Relaxed structures from a DFT study of an O vacancy holding one H in amorphous In-Sn-Zn oxide (In:Sn:Zn = 3:1:2)

They can include metastable forms and reference structures, such as a clean host or a free molecule. Learned potentials proposed many of the starting structures, and made any amorphous part.

A periodic cell (HIn30O84Sn10Zn20, charge +1), relaxed in HSE06:
145
Lattice="12.2497 0 0 0 12.2497 0 0 0 12.2497" pbc="T T T"
In 2.179 6.304 0.061
O 2.304 8.443 0.191
O 5.276 8.569 0.245
O 9.415 5.924 0.343
In 11.475 5.947 0.313
O 9.62 11.465 0.345
In 5.258 6.315 0.628
In 7.456 12.243 0.683
In 9.487 3.581 0.81
O 5.426 4.112 0.765
O 8.784 1.638 0.899
O 8.004 8.7 1.073
Sn 9.912 9.512 1.123
O 2.462 11.502 1.226
O 5.495 11.445 1.342
O 4.186 1.569 1.441
H 11.941 8.193 1.411
O 1.45 2.458 1.48
In 3.475 3.473 1.481
O 0.731 5.383 1.612
O 3.493 5.927 1.637
In 10.579 0.837 1.696
O 11.353 7.508 1.75
Zn 8.346 6.725 1.866
In 2.065 9.582 1.903
Zn 5.472 9.598 1.912
O 11.009 2.896 2.192
O 12.203 11.871 2.207
O 6.439 6.261 2.307
Zn 6.613 4.172 2.37
O 8.514 4.408 2.44
In 1.651 0.713 2.703
Sn 0.49 3.79 2.777
O 3.804 9.23 2.909
O 7.405 12.187 2.918
In 5.275 0.586 3.03
O 9.784 10.013 3.117
O 5.858 2.664 3.403
O 2.665 4.038 3.416
O 0.615 9.27 3.403
Zn 11.847 7.492 3.599
In 3.163 6.063 3.651
O 6.404 9.134 3.696
O 8.761 6.866 3.84
Zn 7.963 10.363 3.775
O 10.288 0.562 3.934
O 3.292 1.023 3.95
In 11.49 10.963 3.99
O 0.772 2.254 4.084
In 6.63 7.047 4.245
O 1.347 6.695 4.321
O 11.48 4.502 4.379
In 9.222 4.801 4.367
Zn 8.39 0.675 4.46
O 4.514 7.215 4.722
Sn 4.644 9.343 4.76
O 5.019 11.419 4.752
In 11.095 2.241 4.912
O 6.804 4.962 4.888
O 0.907 11.876 4.917
Zn 1.693 8.486 4.956
O 9.103 2.818 5.206
In 2.558 2.568 5.27
Sn 6.111 3.126 5.276
Zn 3.019 11.837 5.283
O 11.175 7.488 5.377
O 2.838 9.881 5.471
O 8.117 11.129 5.6
Zn 0.328 5.604 5.717
O 6.869 1.298 5.775
Zn 9.215 7.511 5.776
O 4.374 3.222 6.197
O 1.934 4.363 6.187
O 7.242 7.685 6.287
O 9.148 5.571 6.376
O 11.355 10.728 6.43
In 6.165 11.601 6.527
O 2.437 0.889 6.737
O 12.088 1.964 6.761
O 5.014 9.581 6.788
O 1.509 8.036 6.939
In 11.799 8.754 6.86
Sn 0.62 12.176 6.892
Zn 3.619 5.019 7.012
In 7.094 5.675 7.007
In 8.382 2.179 7.154
O 6.808 3.566 7.177
O 9.777 0.699 7.352
In 9.28 10.925 7.396
O 9.686 8.679 7.501
Zn 3.063 9.394 7.481
O 5.089 6.01 7.645
O 12.157 5.525 7.743
Zn 10.23 5.17 7.849
Zn 6.495 8.828 7.808
Zn 1.182 3.866 7.913
O 1.942 10.961 8.114
O 5.014 0.318 8.173
O 7.247 10.719 8.176
In 5.405 2.487 8.371
O 9.745 3.32 8.46
Sn 11.1 1.797 8.565
O 2.493 5.245 8.73
O 12.245 0.2 8.817
In 1.33 6.953 8.841
O 3.383 2.499 8.908
In 2.985 0.414 8.989
O 7.262 1.545 8.96
O 7.565 5.934 9.023
O 12.041 8.48 9.003
Sn 10.123 8.448 9.432
O 2.592 8.623 9.379
O 0.264 3.077 9.474
O 9.965 10.469 9.514
In 5.569 6.281 9.644
Zn 1.063 9.983 9.592
O 10.248 6.167 9.684
O 5.844 8.466 9.747
In 6.335 11.886 9.772
O 5.47 3.992 9.979
Zn 11.715 4.801 10.02
O 9.976 1.159 10.135
Zn 8.55 2.432 10.097
In 3.423 4.134 10.19
O 4.234 11.095 10.535
O 8.753 8.02 10.699
Sn 8.524 5.841 10.753
O 0.58 6.288 10.925
In 3.877 8.999 10.943
Sn 10.747 11.75 10.877
O 2.335 0.906 11.038
O 3.977 6.327 11.07
O 0.119 10.584 11.117
O 8.172 3.87 11.293
O 7.222 10.752 11.307
O 6.114 1.078 11.489
O 6.815 6.59 11.525
Sn 7.045 8.772 11.482
In 0.785 2.544 11.648
Zn 6.215 3.052 11.589
O 11.282 3.956 11.8
O 2.371 4.04 11.893
O 11.833 0.866 12.045
Zn 1.156 11.876 12.094
In 4.133 0.159 12.209
